Relaxed structures: Fm-3m TiN(100) on Pm-3m Na3OCl(100)

9 cells of TiN(100) on 4 of Na3OCl(100), with [01-1] along [010]; the film is strained by −1.3% and −1.3% in the plane and +0.7% along its normal. The learned potential PET-MAD placed the film on the substrate, for up to three pairs of terminations. DFT then relaxed up to 6 Å on each side of the interface, with the rest of the substrate held and the rest of the film rigid, and the same atoms of each slab alone.

The interface (20 Cl, 54 N, 60 Na, 20 O and 54 Ti atoms), relaxed in r2SCAN+rVV10:
208
Lattice="8.8654 0 0 0 8.8654 0 0 0 48" pbc="T T F"
Na 2.217 2.217 7.374
Na 6.649 2.217 7.374
Na 2.217 6.65 7.374
Na 6.649 6.65 7.374
Cl 4.425 0.002 7.48
Cl 8.857 0.002 7.48
Cl 4.425 4.435 7.48
Cl 8.857 4.435 7.48
Na 2.204 0.002 9.571
Na 6.637 0.002 9.571
O 2.216 2.218 9.551
Na 4.432 2.222 9.566
O 6.648 2.218 9.551
Na 8.864 2.222 9.566
Na 2.204 4.434 9.571
Na 6.637 4.434 9.571
O 2.216 6.651 9.551
Na 4.432 6.655 9.566
O 6.648 6.651 9.551
Na 8.864 6.655 9.566
Cl 4.429 0.008 11.776
Cl 8.862 0.008 11.776
Na 2.211 2.21 11.771
Na 6.644 2.21 11.771
Cl 4.429 4.44 11.776
Cl 8.862 4.44 11.776
Na 2.211 6.643 11.771
Na 6.644 6.643 11.771
Na 2.216 0 13.984
Na 6.649 0 13.984
Na 0 2.216 13.984
O 2.216 2.216 13.984
Na 4.433 2.216 13.984
O 6.649 2.216 13.984
Na 2.216 4.433 13.984
Na 6.649 4.433 13.984
Na 0 6.649 13.984
O 2.216 6.649 13.984
Na 4.433 6.649 13.984
O 6.649 6.649 13.984
Cl 0 0 16.2
Cl 4.433 0 16.2
Na 2.216 2.216 16.2
Na 6.649 2.216 16.2
Cl 0 4.433 16.2
Cl 4.433 4.433 16.2
Na 2.216 6.649 16.2
Na 6.649 6.649 16.2
Na 2.216 0 18.417
Na 6.649 0 18.417
Na 0 2.216 18.417
O 2.216 2.216 18.417
Na 4.433 2.216 18.417
O 6.649 2.216 18.417
Na 2.216 4.433 18.417
Na 6.649 4.433 18.417
Na 0 6.649 18.417
O 2.216 6.649 18.417
Na 4.433 6.649 18.417
O 6.649 6.649 18.417
Cl 0 0 20.633
Cl 4.433 0 20.633
Na 2.216 2.216 20.633
Na 6.649 2.216 20.633
Cl 0 4.433 20.633
Cl 4.433 4.433 20.633
Na 2.216 6.649 20.633
Na 6.649 6.649 20.633
Na 2.216 0 22.849
Na 6.649 0 22.849
Na 0 2.216 22.849
O 2.216 2.216 22.849
Na 4.433 2.216 22.849
O 6.649 2.216 22.849
Na 2.216 4.433 22.849
Na 6.649 4.433 22.849
Na 0 6.649 22.849
O 2.216 6.649 22.849
Na 4.433 6.649 22.849
O 6.649 6.649 22.849
Cl 8.856 0.051 24.824
Cl 8.837 4.279 24.999
Na 2.078 6.714 25.03
Na 6.785 6.71 25.033
Na 2.158 2.19 25.109
Na 6.704 2.192 25.108
Cl 4.434 0.325 25.217
Cl 4.462 4.22 25.177
Na 8.861 1.195 27.236
O 2.158 6.654 27.151
O 6.699 6.661 27.159
Na 1.85 4.42 27.265
Na 6.999 4.421 27.265
Na 4.429 6.325 27.312
Na 4.426 2.619 27.408
Na 8.861 6.823 27.514
Na 2.701 8.8 27.48
Na 6.154 8.803 27.48
O 1.923 2.146 27.651
O 6.934 2.146 27.653
Ti 7.294 2.162 29.548
Ti 1.56 2.162 29.55
N 8.86 0.643 29.721
N 8.86 3.63 29.781
N 2.96 0.642 29.922
N 5.895 0.641 29.922
N 2.967 3.629 29.9
N 5.887 3.629 29.9
N 8.86 6.568 29.941
N 2.965 6.57 30.011
N 5.889 6.57 30.013
Ti 1.485 5.119 30.139
Ti 7.369 5.119 30.139
Ti 1.481 8.025 30.129
Ti 7.373 8.025 30.128
Ti 4.427 2.117 30.174
Ti 4.427 5.096 30.177
Ti 4.427 8.02 30.183
N 1.469 2.137 32.032
N 7.385 2.137 32.033
Ti 2.904 0.685 32.139
Ti 5.95 0.685 32.139
Ti 8.86 0.732 32.098
N 4.427 2.132 32.106
Ti 8.859 3.542 32.097
Ti 2.906 3.58 32.141
Ti 5.948 3.58 32.142
N 1.458 5.08 32.094
N 4.427 5.071 32.122
N 7.396 5.08 32.094
Ti 8.86 6.573 32.143
N 1.457 8.059 32.093
N 4.427 8.061 32.125
N 7.396 8.059 32.093
Ti 2.951 6.569 32.185
Ti 5.902 6.568 32.185
N 2.947 0.662 34.245
N 5.907 0.662 34.245
N 8.86 0.659 34.218
Ti 1.469 2.136 34.221
Ti 4.427 2.137 34.192
Ti 7.385 2.136 34.221
N 2.948 3.609 34.244
N 5.906 3.609 34.244
N 8.86 3.614 34.219
Ti 1.476 5.09 34.19
Ti 4.427 5.095 34.215
Ti 7.378 5.09 34.19
N 8.86 6.569 34.249
Ti 1.474 8.047 34.188
Ti 4.426 8.041 34.216
Ti 7.38 8.046 34.188
N 2.946 6.569 34.268
N 5.908 6.569 34.268
N 1.473 2.135 36.321
N 4.428 2.135 36.321
N 7.383 2.135 36.321
N 1.473 5.09 36.321
N 4.428 5.09 36.321
N 7.383 5.09 36.321
N 1.473 8.046 36.321
N 4.428 8.046 36.321
N 7.383 8.046 36.321
Ti 2.949 0.659 36.353
Ti 5.904 0.659 36.353
Ti 8.859 0.659 36.353
Ti 2.949 3.614 36.353
Ti 5.904 3.614 36.353
Ti 8.859 3.614 36.353
Ti 2.949 6.569 36.353
Ti 5.904 6.569 36.353
Ti 8.859 6.569 36.353
Ti 1.47 2.135 38.438
Ti 4.425 2.135 38.438
Ti 7.38 2.135 38.438
Ti 1.47 5.09 38.438
Ti 4.425 5.09 38.438
Ti 7.38 5.09 38.438
Ti 1.47 8.045 38.438
Ti 4.425 8.045 38.438
Ti 7.38 8.045 38.438
N 2.949 0.657 38.46
N 5.904 0.657 38.46
N 8.86 0.657 38.46
N 2.949 3.612 38.46
N 5.904 3.612 38.46
N 8.86 3.612 38.46
N 2.949 6.567 38.46
N 5.904 6.567 38.46
N 8.86 6.567 38.46
Ti 2.949 0.656 40.454
Ti 5.905 0.656 40.454
Ti 8.86 0.656 40.454
Ti 2.949 3.612 40.454
Ti 5.905 3.612 40.454
Ti 8.86 3.612 40.454
Ti 2.949 6.567 40.454
Ti 5.905 6.567 40.454
Ti 8.86 6.567 40.454
N 1.472 2.136 40.651
N 4.428 2.136 40.651
N 7.383 2.136 40.651
N 1.472 5.091 40.651
N 4.428 5.091 40.651
N 7.383 5.091 40.651
N 1.472 8.046 40.651
N 4.428 8.046 40.651
N 7.383 8.046 40.651

The strained slab of Fm-3m TiN(100) alone (54 N and 54 Ti atoms), relaxed in r2SCAN+rVV10:
108
Lattice="8.8654 0 0 0 8.8654 0 0 0 24" pbc="T T F"
N 2.949 0.663 6.655
N 5.904 0.663 6.655
N 8.859 0.663 6.655
N 2.949 3.618 6.655
N 5.904 3.619 6.655
N 8.859 3.618 6.655
N 2.949 6.574 6.655
N 5.904 6.574 6.655
N 8.859 6.574 6.655
Ti 1.471 2.141 6.838
Ti 4.426 2.141 6.838
Ti 7.381 2.141 6.838
Ti 1.471 5.096 6.838
Ti 4.426 5.096 6.838
Ti 7.381 5.096 6.838
Ti 1.471 8.051 6.838
Ti 4.426 8.051 6.838
Ti 7.381 8.051 6.838
N 1.471 2.141 8.815
N 4.426 2.141 8.815
N 7.381 2.141 8.815
N 1.471 5.096 8.815
N 4.426 5.096 8.815
N 7.381 5.096 8.815
N 1.471 8.052 8.815
N 4.426 8.051 8.815
N 7.381 8.051 8.815
Ti 2.949 0.663 8.879
Ti 5.903 0.664 8.879
Ti 8.859 0.663 8.879
Ti 2.949 3.619 8.879
Ti 5.904 3.618 8.879
Ti 8.858 3.619 8.879
Ti 2.948 6.574 8.879
Ti 5.904 6.574 8.879
Ti 8.859 6.574 8.879
Ti 1.471 2.141 10.924
Ti 4.426 2.141 10.924
Ti 7.381 2.141 10.924
Ti 1.471 5.096 10.924
Ti 4.426 5.096 10.924
Ti 7.381 5.096 10.924
Ti 1.471 8.051 10.924
Ti 4.426 8.051 10.924
Ti 7.381 8.051 10.924
N 2.948 0.663 10.978
N 5.904 0.663 10.978
N 8.859 0.663 10.978
N 2.948 3.619 10.978
N 5.904 3.619 10.978
N 8.859 3.619 10.978
N 2.949 6.574 10.978
N 5.904 6.574 10.978
N 8.859 6.574 10.978
N 1.472 2.14 13.049
N 4.427 2.14 13.049
N 7.382 2.14 13.049
N 1.472 5.095 13.049
N 4.427 5.095 13.049
N 7.382 5.095 13.049
N 1.472 8.05 13.049
N 4.427 8.05 13.049
N 7.382 8.05 13.049
Ti 2.948 0.664 13.081
Ti 5.903 0.664 13.081
Ti 8.858 0.664 13.081
Ti 2.948 3.619 13.081
Ti 5.903 3.619 13.081
Ti 8.858 3.619 13.081
Ti 2.948 6.574 13.081
Ti 5.903 6.574 13.081
Ti 8.858 6.574 13.081
N 2.948 0.662 15.188
N 5.903 0.662 15.188
N 8.859 0.662 15.188
Ti 1.469 2.139 15.166
Ti 4.424 2.139 15.166
Ti 7.379 2.139 15.166
N 2.948 3.617 15.188
N 5.903 3.617 15.188
N 8.859 3.617 15.188
Ti 1.469 5.095 15.166
Ti 4.424 5.095 15.166
Ti 7.379 5.095 15.166
N 2.948 6.572 15.188
N 5.903 6.572 15.188
N 8.859 6.572 15.188
Ti 1.469 8.05 15.166
Ti 4.424 8.05 15.166
Ti 7.379 8.05 15.166
Ti 2.949 0.661 17.182
Ti 5.904 0.661 17.182
Ti 8.859 0.661 17.182
Ti 2.949 3.617 17.182
Ti 5.904 3.617 17.182
Ti 8.859 3.617 17.182
Ti 2.949 6.572 17.182
Ti 5.904 6.572 17.182
Ti 8.859 6.572 17.182
N 1.472 2.141 17.379
N 4.427 2.141 17.379
N 7.382 2.141 17.379
N 1.472 5.096 17.379
N 4.427 5.096 17.379
N 7.382 5.096 17.379
N 1.472 8.051 17.379
N 4.427 8.051 17.379
N 7.382 8.051 17.379

The interface (20 Cl, 54 N, 60 Na, 20 O and 54 Ti atoms), relaxed in r2SCAN+rVV10:
208
Lattice="8.8654 0 0 0 8.8654 0 0 0 48" pbc="T T F"
Na 2.219 0 7.313
Na 6.651 0 7.313
Na 0.001 2.216 7.316
Na 4.433 2.216 7.316
Na 2.219 4.433 7.313
Na 6.651 4.433 7.313
Na 0.001 6.649 7.316
Na 4.433 6.649 7.316
O 2.213 2.216 7.351
O 6.645 2.216 7.351
O 2.213 6.649 7.351
O 6.645 6.649 7.351
Cl 4.425 0.006 9.514
Cl 8.858 0.006 9.514
Cl 4.425 4.439 9.514
Cl 8.858 4.439 9.514
Na 2.211 2.211 9.563
Na 6.644 2.211 9.563
Na 2.211 6.644 9.563
Na 6.644 6.644 9.563
Na 2.216 0 11.782
Na 6.649 0 11.782
Na 0 2.216 11.782
O 2.216 2.216 11.782
Na 4.433 2.216 11.782
O 6.649 2.216 11.782
Na 2.216 4.433 11.782
Na 6.649 4.433 11.782
Na 0 6.649 11.782
O 2.216 6.649 11.782
Na 4.433 6.649 11.782
O 6.649 6.649 11.782
Cl 0 0 13.998
Cl 4.433 0 13.998
Na 2.216 2.216 13.998
Na 6.649 2.216 13.998
Cl 0 4.433 13.998
Cl 4.433 4.433 13.998
Na 2.216 6.649 13.998
Na 6.649 6.649 13.998
Na 2.216 0 16.215
Na 6.649 0 16.215
Na 0 2.216 16.215
O 2.216 2.216 16.215
Na 4.433 2.216 16.215
O 6.649 2.216 16.215
Na 2.216 4.433 16.215
Na 6.649 4.433 16.215
Na 0 6.649 16.215
O 2.216 6.649 16.215
Na 4.433 6.649 16.215
O 6.649 6.649 16.215
Cl 0 0 18.431
Cl 4.433 0 18.431
Na 2.216 2.216 18.431
Na 6.649 2.216 18.431
Cl 0 4.433 18.431
Cl 4.433 4.433 18.431
Na 2.216 6.649 18.431
Na 6.649 6.649 18.431
Na 2.216 0 20.647
Na 6.649 0 20.647
Na 0 2.216 20.647
O 2.216 2.216 20.647
Na 4.433 2.216 20.647
O 6.649 2.216 20.647
Na 2.216 4.433 20.647
Na 6.649 4.433 20.647
Na 0 6.649 20.647
O 2.216 6.649 20.647
Na 4.433 6.649 20.647
O 6.649 6.649 20.647
Na 2.297 2.134 22.844
Cl 4.438 4.475 22.822
Cl 4.454 8.839 22.819
Na 6.612 2.028 22.872
Cl 8.843 4.465 22.857
Na 2.328 6.722 22.871
Na 6.559 6.785 22.885
Cl 8.835 8.84 22.85
Na 6.57 4.408 24.745
Na 2.277 4.43 24.918
Na 0.007 6.644 24.867
Na 0.027 2.239 24.952
O 2.229 2.233 25.017
O 6.668 2.22 25.096
O 2.203 6.653 25.105
Na 2.183 0.018 25.228
Na 4.44 2.194 25.195
O 6.663 6.615 25.163
Na 4.427 6.729 25.287
Na 6.665 8.855 25.398
Cl 4.233 0.201 27.142
Cl 4.27 4.365 27.14
Cl 0.126 0.342 27.233
Cl 0.164 4.301 27.186
Na 2.183 2.309 27.254
Na 6.948 2.369 27.289
Na 6.878 6.069 27.286
Na 2.112 6.352 27.297
N 1.965 2.503 29.875
N 7.838 2.504 29.925
N 1.962 5.489 29.918
N 4.927 2.503 29.987
Ti 0.462 4 30.044
N 4.924 5.482 30.033
N 7.842 5.484 29.961
N 1.962 8.4 29.989
N 7.846 8.405 30.044
Ti 0.46 0.999 30.066
Ti 3.461 1.003 30.115
Ti 3.465 4.002 30.086
N 4.923 8.407 30.078
Ti 6.377 1.009 30.195
Ti 6.373 3.995 30.182
Ti 0.464 6.955 30.174
Ti 3.455 6.954 30.194
Ti 6.378 6.958 30.232
N 0.481 1.035 32.1
N 3.43 1.035 32.117
N 6.388 1.042 32.149
Ti 1.945 2.514 32.124
N 0.48 3.986 32.089
N 3.428 3.982 32.104
N 6.392 3.975 32.138
N 0.488 6.937 32.134
N 3.42 6.941 32.148
Ti 4.885 2.517 32.189
Ti 7.901 2.511 32.165
Ti 1.953 5.432 32.165
Ti 7.877 5.45 32.196
Ti 4.903 5.453 32.218
N 6.392 6.941 32.171
Ti 1.946 8.446 32.185
Ti 4.905 8.422 32.235
Ti 7.881 8.43 32.217
Ti 0.479 1.032 34.227
Ti 3.433 1.03 34.233
Ti 6.39 1.024 34.249
Ti 0.48 3.983 34.219
Ti 3.433 3.986 34.227
Ti 6.388 3.99 34.241
Ti 0.475 6.941 34.24
Ti 3.44 6.94 34.248
N 1.956 2.509 34.268
N 4.912 2.508 34.291
N 7.866 2.509 34.28
N 1.955 5.463 34.28
N 4.91 5.46 34.304
N 7.87 5.46 34.293
Ti 6.387 6.942 34.265
N 1.956 8.417 34.29
N 4.909 8.421 34.313
N 7.869 8.419 34.304
N 0.48 1.029 36.361
N 3.435 1.029 36.361
N 6.39 1.029 36.361
Ti 1.956 2.508 36.394
Ti 4.911 2.508 36.394
Ti 7.866 2.508 36.394
N 0.48 3.984 36.361
N 3.435 3.984 36.361
N 6.39 3.984 36.361
Ti 1.956 5.463 36.394
Ti 4.911 5.463 36.394
Ti 7.866 5.463 36.394
N 0.48 6.939 36.361
N 3.435 6.939 36.361
N 6.39 6.939 36.361
Ti 1.956 8.418 36.394
Ti 4.911 8.418 36.394
Ti 7.866 8.418 36.394
Ti 0.477 1.028 38.479
Ti 3.432 1.028 38.479
Ti 6.387 1.028 38.479
N 1.956 2.506 38.501
N 4.912 2.506 38.501
N 7.867 2.506 38.501
Ti 0.477 3.983 38.479
Ti 3.432 3.983 38.479
Ti 6.387 3.983 38.479
N 1.956 5.461 38.501
N 4.912 5.461 38.501
N 7.867 5.461 38.501
Ti 0.477 6.939 38.479
Ti 3.432 6.939 38.479
Ti 6.387 6.939 38.479
N 1.956 8.416 38.501
N 4.912 8.416 38.501
N 7.867 8.416 38.501
Ti 1.957 2.505 40.495
Ti 4.912 2.505 40.495
Ti 7.867 2.505 40.495
Ti 1.957 5.46 40.495
Ti 4.912 5.46 40.495
Ti 7.867 5.46 40.495
Ti 1.957 8.416 40.495
Ti 4.912 8.416 40.495
Ti 7.867 8.416 40.495
N 0.48 1.03 40.692
N 3.435 1.03 40.692
N 6.39 1.03 40.692
N 0.48 3.985 40.692
N 3.435 3.985 40.692
N 6.39 3.985 40.692
N 0.48 6.94 40.692
N 3.435 6.94 40.692
N 6.39 6.94 40.692
